Relaxed point defects in Ge4SeS3 (P-1)

Each is one defect in a periodic cell, named by the atoms that it adds and removes. Nearby atoms may have rearranged, and its site needn't be the most stable one. Unless it was free, the lattice is the bulk crystal's, which may come from another functional.

Pb in place of one Se atom (Ge32PbS24Se7, charge -2), loosely relaxed in r2SCAN+rVV10:
64
Lattice="-11.5448 -0.063 -0.0002 -3.5137 2.8246 -10.6598 -3.4232 -11.3331 -0.0014" pbc="T T T"
Ge -6.791 -7.416 -9.456
Ge -13.759 -1.79 -9.451
Ge -5.762 1.087 -9.45
Ge -12.539 -7.515 -9.425
Ge -10.239 -4.654 -9.39
Ge -16.017 -4.604 -9.391
Ge -8.002 -1.783 -9.427
Ge -11.488 1.05 -9.332
S -9.222 -7.836 -9.198
S -12.592 -5.104 -9.071
S -6.857 -4.975 -9.142
S -10.36 -2.238 -9.064
S -4.596 -2.137 -9.087
S -8.143 0.642 -9.116
S -14.918 -7.877 -9.033
S -13.874 0.581 -9.025
S -5.314 0.653 -7.069
S -9.664 -5.131 -7.019
S -15.464 -5.006 -7.023
Se -13.242 -2.253 -6.959
Se -7.552 -2.189 -6.954
S -10.964 0.59 -6.992
Se -12.059 -7.911 -6.947
Ge -9.513 -7.536 -6.822
Ge -7.311 -4.784 -6.773
Pb -6.378 -7.783 -6.733
Ge -15.259 -7.388 -6.655
Ge -13.123 -4.749 -6.713
Ge -10.777 -1.811 -6.697
Ge -5.087 -1.685 -6.721
Ge -2.937 0.842 -6.661
Ge -8.563 0.916 -6.729
Ge -7.55 -6.863 -4.247
Ge -15.7 -9.512 -3.989
Ge -13.434 -6.804 -3.997
Ge -5.288 -3.841 -3.974
Ge -3.112 -1.08 -4.001
Ge -9.947 -9.502 -3.943
Ge -11.104 -3.887 -3.926
Ge -8.905 -1.117 -3.931
S -7.566 -9.211 -3.664
Se -10.921 -6.393 -3.71
Se -5.119 -6.335 -3.683
Se -12.173 -0.708 -3.714
Se -6.41 -0.706 -3.724
S -13.333 -9.196 -3.623
S -8.756 -3.496 -3.619
S -2.923 -3.484 -3.647
S -10.397 -9.223 -1.58
S -4.704 -9.152 -1.63
S -13.86 -6.4 -1.566
S -8.075 -6.37 -1.589
S -11.612 -3.552 -1.564
S -5.827 -3.528 -1.608
S -9.33 -0.69 -1.554
S -3.557 -0.661 -1.589
Ge -7.092 -9.571 -1.288
Ge -8.199 -4.012 -1.257
Ge -2.435 -3.942 -1.27
Ge -12.841 -9.621 -1.22
Ge -10.402 -6.808 -1.211
Ge -4.701 -6.765 -1.189
Ge -11.693 -1.105 -1.187
Ge -5.907 -1.121 -1.229

Pb in place of one Se atom (Ge32PbS24Se7), loosely relaxed in r2SCAN+rVV10:
64
Lattice="-11.5448 -0.063 -0.0002 -3.5137 2.8246 -10.6598 -3.4232 -11.3331 -0.0014" pbc="T T T"
Ge -6.999 -7.27 -9.823
Ge -12.542 -7.508 -9.359
Ge -16.02 -4.591 -9.415
Ge -10.259 -4.645 -9.362
Ge -7.996 -1.805 -9.412
Ge -13.765 -1.711 -9.394
Ge -5.729 1.04 -9.41
S -6.925 -4.899 -9.256
Ge -11.467 1.048 -9.252
S -9.312 -7.837 -9.236
S -4.587 -2.128 -9.076
S -8.095 0.609 -9.057
S -14.919 -7.882 -8.97
S -12.61 -5.093 -9.04
S -10.356 -2.233 -9.044
S -13.847 0.682 -8.881
Pb -6.291 -7.843 -7.153
S -9.69 -5.121 -7.017
S -15.504 -4.968 -7.03
S -5.315 0.619 -7.006
Se -11.968 -7.903 -6.873
Ge -9.449 -7.509 -6.876
Ge -7.33 -4.843 -6.904
Se -7.507 -2.303 -6.914
Se -13.247 -2.214 -6.933
S -10.915 0.593 -6.928
Ge -13.162 -4.708 -6.685
Ge -10.768 -1.815 -6.666
Ge -5.051 -1.746 -6.693
Ge -8.516 0.906 -6.664
Ge -15.244 -7.328 -6.607
Ge -2.986 0.875 -6.476
Ge -15.682 -9.564 -4.026
Ge -13.45 -6.788 -3.969
Ge -5.294 -3.839 -3.988
Ge -3.106 -1.114 -3.979
Ge -9.98 -9.518 -3.945
Ge -7.742 -6.731 -3.892
Ge -11.079 -3.882 -3.927
Ge -8.857 -1.136 -3.944
Se -5.209 -6.362 -3.753
S -13.325 -9.21 -3.663
S -7.605 -9.15 -3.665
Se -10.939 -6.395 -3.683
Se -12.151 -0.74 -3.719
Se -6.378 -0.697 -3.695
S -8.713 -3.529 -3.63
S -2.926 -3.526 -3.638
S -10.444 -9.219 -1.56
S -4.712 -9.158 -1.637
S -13.872 -6.412 -1.568
S -11.585 -3.544 -1.557
S -5.806 -3.547 -1.613
S -9.299 -0.707 -1.57
S -3.52 -0.682 -1.585
S -8.093 -6.37 -1.539
Ge -12.838 -9.628 -1.307
Ge -7.094 -9.596 -1.312
Ge -4.721 -6.753 -1.252
Ge -8.183 -3.933 -1.267
Ge -2.429 -3.942 -1.274
Ge -10.481 -6.809 -1.194
Ge -11.66 -1.133 -1.237
Ge -5.875 -1.142 -1.204

Pb in place of one Se atom (Ge32PbS24Se7, charge +2, atomic moments summing to 1.1 μB), relaxed in r2SCAN+rVV10:
64
Lattice="-11.5448 -0.063 -0.0002 -3.5137 2.8246 -10.6598 -3.4232 -11.3331 -0.0014" pbc="T T T"
Ge -7.012 -7.212 -10.148
Ge -12.584 -7.396 -9.497
Ge -16.03 -4.683 -9.394
Ge -10.326 -4.574 -9.413
Ge -13.785 -1.8 -9.441
Ge -7.987 -1.725 -9.436
Ge -11.41 1.006 -9.397
Ge -5.526 1 -9.287
S -14.966 -7.879 -9.191
S -12.705 -4.99 -9.09
S -6.879 -4.989 -9.138
S -10.379 -2.169 -9.086
S -4.596 -2.226 -9.076
S -13.806 0.639 -9.042
S -7.954 0.682 -9.031
S -8.886 -7.95 -8.797
Se -12.272 -7.822 -6.955
S -15.511 -5.132 -7.023
S -9.827 -4.976 -7.004
S -10.905 0.619 -7.023
Ge -15.365 -7.499 -6.891
Se -13.291 -2.174 -6.938
Se -7.527 -2.216 -6.944
S -5.056 0.445 -6.934
Ge -7.451 -4.737 -6.765
Pb -6.753 -7.845 -6.679
Ge -13.163 -4.719 -6.707
Ge -5.02 -1.936 -6.687
Ge -10.772 -1.784 -6.709
Ge -2.699 0.69 -6.676
Ge -8.546 0.976 -6.69
Ge -9.89 -7.256 -6.359
Ge -15.622 -9.607 -3.978
Ge -9.89 -9.555 -3.987
Ge -13.491 -6.825 -3.997
Ge -11.062 -3.871 -3.991
Ge -5.334 -3.808 -3.984
Ge -8.791 -1.169 -4.002
Ge -3.064 -1.053 -3.929
Ge -7.779 -6.676 -3.785
Se -10.978 -6.414 -3.756
Se -5.258 -6.355 -3.755
S -13.288 -9.228 -3.674
S -7.54 -9.107 -3.655
S -8.686 -3.567 -3.658
S -2.963 -3.447 -3.664
Se -12.089 -0.762 -3.712
Se -6.301 -0.732 -3.727
S -10.365 -9.247 -1.593
S -4.671 -9.145 -1.553
S -13.902 -6.376 -1.639
S -11.571 -3.603 -1.61
S -5.808 -3.54 -1.594
S -9.218 -0.756 -1.616
S -3.475 -0.647 -1.565
S -8.117 -6.368 -1.446
Ge -12.738 -9.688 -1.34
Ge -7.097 -9.59 -1.299
Ge -4.715 -6.682 -1.258
Ge -8.198 -3.906 -1.26
Ge -2.431 -3.902 -1.312
Ge -11.58 -1.216 -1.26
Ge -10.49 -6.849 -1.185
Ge -5.847 -1.136 -1.225

Pb in place of one Se atom (Ge32PbS24Se7, charge +4), relaxed in r2SCAN+rVV10:
64
Lattice="-11.5448 -0.063 -0.0002 -3.5137 2.8246 -10.6598 -3.4232 -11.3331 -0.0014" pbc="T T T"
Ge -7.009 -7.307 -10.37
Ge -12.729 -7.364 -9.754
Ge -7.936 -1.67 -9.558
Ge -13.872 -1.771 -9.467
Ge -16.01 -4.772 -9.387
Ge -10.286 -4.608 -9.408
Ge -11.444 1.029 -9.417
Ge -5.458 1.059 -9.319
S -15.077 -7.91 -9.183
S -12.736 -4.944 -9.168
S -10.379 -2.148 -9.192
S -6.765 -5.232 -9.098
S -4.638 -2.269 -9.088
S -13.831 0.656 -9.1
S -7.898 0.708 -9.056
S -8.831 -7.895 -8.925
Se -12.332 -7.755 -7.056
S -10.867 0.642 -7.067
Pb -6.941 -6.954 -6.964
S -15.508 -5.243 -7.008
Se -13.345 -2.07 -6.963
Se -7.586 -2.083 -6.98
S -10.112 -4.821 -6.883
S -4.987 0.476 -6.945
Ge -15.025 -7.596 -6.787
Ge -13.209 -4.672 -6.702
Ge -5.042 -1.936 -6.691
Ge -10.819 -1.712 -6.738
Ge -2.645 0.616 -6.703
Ge -8.506 1.03 -6.715
Ge -10.119 -7.081 -6.016
Ge -7.97 -4.289 -5.983
Ge -15.593 -9.635 -4.058
Ge -8.813 -1.108 -4.057
Ge -13.486 -6.871 -3.993
Ge -11.177 -3.886 -4.043
Ge -3.064 -1.071 -3.954
Ge -9.824 -9.603 -3.926
Ge -5.351 -3.842 -3.917
Se -5.241 -6.384 -3.774
S -8.748 -3.57 -3.825
Se -12.085 -0.794 -3.786
S -13.256 -9.256 -3.712
Ge -7.728 -6.792 -3.697
Se -10.999 -6.426 -3.698
S -2.991 -3.469 -3.697
Se -6.3 -0.78 -3.736
S -7.482 -9.182 -3.641
S -13.873 -6.415 -1.656
S -11.541 -3.672 -1.661
S -9.219 -0.838 -1.672
S -4.674 -9.144 -1.629
S -3.451 -0.695 -1.595
S -10.318 -9.322 -1.519
S -5.709 -3.552 -1.506
Ge -12.738 -9.761 -1.367
S -7.994 -6.504 -1.376
Ge -7.055 -9.65 -1.301
Ge -4.685 -6.705 -1.284
Ge -2.397 -3.935 -1.34
Ge -11.578 -1.276 -1.326
Ge -5.826 -1.144 -1.226
Ge -10.339 -6.985 -0.842
Ge -7.943 -4.117 -0.729

Pb in place of one Se atom (Ge32PbS24Se7, charge -1, atomic moments summing to 0.6 μB), relaxed in r2SCAN+rVV10:
64
Lattice="-11.5448 -0.063 -0.0002 -3.5137 2.8246 -10.6598 -3.4232 -11.3331 -0.0014" pbc="T T T"
Ge -6.887 -7.35 -9.616
Ge -12.559 -7.515 -9.385
Ge -10.235 -4.668 -9.353
Ge -16.024 -4.591 -9.4
Ge -13.76 -1.756 -9.417
Ge -7.997 -1.788 -9.415
Ge -5.742 1.068 -9.42
Ge -11.489 1.054 -9.289
S -9.264 -7.837 -9.197
S -6.887 -4.939 -9.185
S -12.595 -5.098 -9.055
S -10.358 -2.249 -9.062
S -4.594 -2.129 -9.081
S -8.119 0.634 -9.092
S -14.937 -7.878 -8.986
S -13.866 0.617 -8.955
S -9.669 -5.129 -7.001
S -15.479 -4.987 -7.025
S -10.94 0.581 -6.966
S -5.305 0.636 -7.032
Se -12.033 -7.905 -6.913
Pb -6.363 -7.785 -6.928
Se -13.246 -2.236 -6.942
Se -7.537 -2.224 -6.937
Ge -9.484 -7.525 -6.817
Ge -7.308 -4.815 -6.814
Ge -13.139 -4.728 -6.699
Ge -10.77 -1.819 -6.691
Ge -5.079 -1.714 -6.706
Ge -8.544 0.914 -6.702
Ge -15.266 -7.355 -6.612
Ge -2.949 0.863 -6.576
Ge -15.7 -9.536 -4.01
Ge -9.962 -9.511 -3.955
Ge -13.45 -6.796 -3.99
Ge -7.678 -6.767 -3.978
Ge -5.286 -3.841 -3.99
Ge -3.104 -1.104 -3.999
Ge -11.095 -3.879 -3.933
Ge -8.878 -1.116 -3.945
S -13.335 -9.202 -3.651
S -7.586 -9.163 -3.663
Se -10.934 -6.394 -3.708
Se -5.172 -6.352 -3.714
Se -12.161 -0.723 -3.719
Se -6.392 -0.699 -3.708
S -8.733 -3.506 -3.634
S -2.922 -3.514 -3.643
S -10.432 -9.214 -1.581
S -4.707 -9.16 -1.641
S -13.857 -6.414 -1.567
S -8.083 -6.366 -1.581
S -11.594 -3.549 -1.568
S -5.814 -3.535 -1.617
S -9.318 -0.69 -1.57
S -3.533 -0.673 -1.591
Ge -12.85 -9.613 -1.275
Ge -7.083 -9.59 -1.294
Ge -8.188 -3.956 -1.278
Ge -2.425 -3.947 -1.272
Ge -10.457 -6.807 -1.22
Ge -4.702 -6.77 -1.215
Ge -11.681 -1.116 -1.217
Ge -5.885 -1.129 -1.211

Pb in place of one Se atom (Ge32PbS24Se7, charge +1, atomic moments summing to 0.6 μB), relaxed in r2SCAN+rVV10:
64
Lattice="-11.5448 -0.063 -0.0002 -3.5137 2.8246 -10.6598 -3.4232 -11.3331 -0.0014" pbc="T T T"
Ge -12.483 -7.415 -9.48
Ge -6.575 -7.386 -9.541
Ge -13.783 -1.8 -9.458
Ge -16.048 -4.641 -9.443
Ge -10.287 -4.577 -9.393
Ge -7.98 -1.706 -9.433
Ge -11.405 0.999 -9.416
S -14.876 -7.88 -9.264
Ge -5.488 1.008 -9.252
S -6.877 -5.004 -9.166
S -12.668 -5.006 -9.111
S -10.37 -2.163 -9.079
S -4.606 -2.197 -9.108
S -13.81 0.619 -9.037
S -7.94 0.693 -9.013
S -8.782 -7.976 -8.725
S -15.534 -5.132 -7.095
Ge -15.527 -7.504 -7.039
S -9.809 -4.971 -6.989
S -10.917 0.63 -7.038
Se -12.284 -7.814 -6.938
Se -13.297 -2.199 -6.946
Se -7.512 -2.238 -6.949
S -5.056 0.392 -6.914
Ge -7.417 -4.761 -6.802
Ge -13.187 -4.754 -6.746
Ge -5.008 -1.982 -6.713
Ge -10.78 -1.771 -6.71
Ge -8.559 0.996 -6.679
Pb -6.814 -7.912 -6.579
Ge -2.702 0.661 -6.65
Ge -9.945 -7.221 -6.178
Ge -15.692 -9.556 -3.959
Ge -13.535 -6.811 -4.003
Ge -11.105 -3.824 -3.966
Ge -5.352 -3.795 -3.965
Ge -8.834 -1.12 -3.973
Ge -9.921 -9.517 -3.928
Ge -3.058 -1.065 -3.93
Ge -7.787 -6.687 -3.782
Se -5.27 -6.334 -3.771
S -13.328 -9.198 -3.669
Se -11.028 -6.367 -3.723
S -2.975 -3.46 -3.656
Se -12.111 -0.739 -3.687
Se -6.336 -0.695 -3.718
S -7.581 -9.105 -3.584
S -8.722 -3.524 -3.648
S -10.405 -9.216 -1.571
S -4.667 -9.159 -1.598
S -13.928 -6.386 -1.642
S -11.598 -3.575 -1.599
S -5.833 -3.505 -1.586
S -9.25 -0.72 -1.602
S -3.48 -0.654 -1.571
S -8.124 -6.333 -1.446
Ge -12.818 -9.645 -1.296
Ge -7.032 -9.588 -1.251
Ge -4.742 -6.762 -1.267
Ge -8.224 -3.876 -1.267
Ge -2.454 -3.911 -1.298
Ge -11.618 -1.156 -1.198
Ge -5.854 -1.1 -1.229
Ge -10.489 -6.836 -1.148

Pb in place of one Se atom (Ge32PbS24Se7, charge +3, atomic moments summing to 0.5 μB), relaxed in r2SCAN+rVV10:
64
Lattice="-11.5448 -0.063 -0.0002 -3.5137 2.8246 -10.6598 -3.4232 -11.3331 -0.0014" pbc="T T T"
Ge -7.012 -7.287 -10.37
Ge -12.623 -7.415 -9.584
Ge -13.863 -1.806 -9.45
Ge -7.923 -1.701 -9.509
Ge -16.037 -4.776 -9.367
Ge -10.245 -4.631 -9.356
Ge -11.431 1.024 -9.439
Ge -5.5 1.045 -9.371
S -15.01 -7.91 -9.21
S -10.362 -2.169 -9.173
S -12.698 -4.987 -9.147
S -4.639 -2.258 -9.073
S -13.823 0.64 -9.141
S -7.929 0.693 -9.085
S -8.887 -7.914 -8.994
S -6.781 -5.278 -9.035
S -10.879 0.628 -7.082
Se -12.345 -7.782 -6.978
Pb -7 -7.211 -6.992
S -15.539 -5.232 -7.012
Se -13.347 -2.111 -6.96
Se -7.576 -2.053 -6.951
S -4.975 0.571 -6.992
S -10.017 -4.861 -6.865
Ge -15.251 -7.625 -6.835
Ge -2.621 0.774 -6.777
Ge -13.222 -4.706 -6.708
Ge -5.04 -1.848 -6.68
Ge -10.837 -1.731 -6.733
Ge -8.509 1.005 -6.728
Ge -10.074 -7.12 -6.037
Ge -7.846 -4.313 -5.91
Ge -15.576 -9.616 -4.053
Ge -11.158 -3.884 -4.056
Ge -13.471 -6.855 -3.999
Ge -8.83 -1.101 -4.047
Ge -3.082 -1.049 -3.977
Ge -9.85 -9.575 -3.94
Ge -5.355 -3.836 -3.928
Se -5.239 -6.373 -3.78
S -8.77 -3.525 -3.762
Se -12.097 -0.779 -3.797
S -13.248 -9.245 -3.699
S -7.502 -9.147 -3.68
Ge -7.737 -6.741 -3.709
Se -10.979 -6.416 -3.697
S -2.999 -3.451 -3.712
Se -6.312 -0.762 -3.739
S -13.868 -6.403 -1.652
S -11.562 -3.654 -1.673
S -9.225 -0.816 -1.664
S -4.676 -9.128 -1.644
S -3.461 -0.664 -1.609
S -10.305 -9.331 -1.54
S -5.709 -3.556 -1.524
S -7.977 -6.511 -1.361
Ge -12.719 -9.746 -1.349
Ge -7.079 -9.612 -1.324
Ge -4.68 -6.691 -1.289
Ge -2.409 -3.924 -1.346
Ge -11.589 -1.261 -1.335
Ge -5.828 -1.137 -1.228
Ge -10.323 -7.004 -0.845
Ge -7.936 -4.135 -0.739
